Relaxed structures from a DFT study of a free-standing 0.98 nm diameter [111] nanowire of Ag (Fm-3m); 31 atoms per repeat

They can include metastable forms, forms that only their symmetry keeps from distorting, and reference structures, such as a clean host or a free molecule. Many lattices were held, and may come from another functional.

A wire (31 Ag atoms), relaxed in PBEsol:
31
Lattice="7.1102 0 0 0 19.9 0 0 -9.95 17.2339" pbc="T F F"
Ag 2.412 4.186 4.49
Ag 4.698 5.764 4.49
Ag 0 4.975 5.747
Ag 4.79 3.323 5.756
Ag 2.321 6.627 5.756
Ag 2.412 1.795 5.871
Ag 4.699 8.155 5.871
Ag 4.698 1.007 7.236
Ag 0 2.49 7.182
Ag 2.333 4.173 7.228
Ag 4.777 5.777 7.228
Ag 0 7.46 7.182
Ag 2.412 8.943 7.236
Ag 2.321 1.672 8.617
Ag 4.777 3.371 8.617
Ag 0 4.975 8.617
Ag 2.333 6.579 8.617
Ag 4.79 8.278 8.617
Ag 4.699 1.007 9.997
Ag 2.333 4.173 10.006
Ag 4.777 5.777 10.006
Ag 2.412 8.943 9.997
Ag 0 2.49 10.052
Ag 0 7.46 10.052
Ag 2.412 1.795 11.363
Ag 4.698 8.155 11.363
Ag 4.79 3.323 11.478
Ag 0 4.975 11.486
Ag 2.321 6.627 11.478
Ag 2.412 4.186 12.744
Ag 4.698 5.764 12.744

A wire (31 Ag atoms), relaxed in r2SCAN:
31
Lattice="7.1102 0 0 0 19.9 0 0 -9.95 17.2339" pbc="T F F"
Ag 2.406 4.172 4.429
Ag 4.704 5.777 4.429
Ag 4.799 3.291 5.7
Ag 0 4.975 5.706
Ag 2.311 6.659 5.7
Ag 2.406 1.749 5.828
Ag 4.704 8.201 5.828
Ag 4.704 0.947 7.218
Ag 0 2.454 7.161
Ag 2.338 4.161 7.208
Ag 4.772 5.789 7.208
Ag 0 7.496 7.161
Ag 2.406 9.003 7.218
Ag 2.311 1.606 8.617
Ag 4.772 3.348 8.617
Ag 0 4.975 8.617
Ag 2.338 6.602 8.617
Ag 4.799 8.344 8.617
Ag 4.704 0.947 10.016
Ag 2.338 4.161 10.026
Ag 4.772 5.789 10.026
Ag 2.406 9.003 10.016
Ag 0 2.454 10.073
Ag 0 7.496 10.073
Ag 2.406 1.749 11.406
Ag 4.704 8.201 11.406
Ag 4.799 3.291 11.534
Ag 0 4.975 11.528
Ag 2.311 6.659 11.534
Ag 2.406 4.173 12.805
Ag 4.704 5.778 12.805
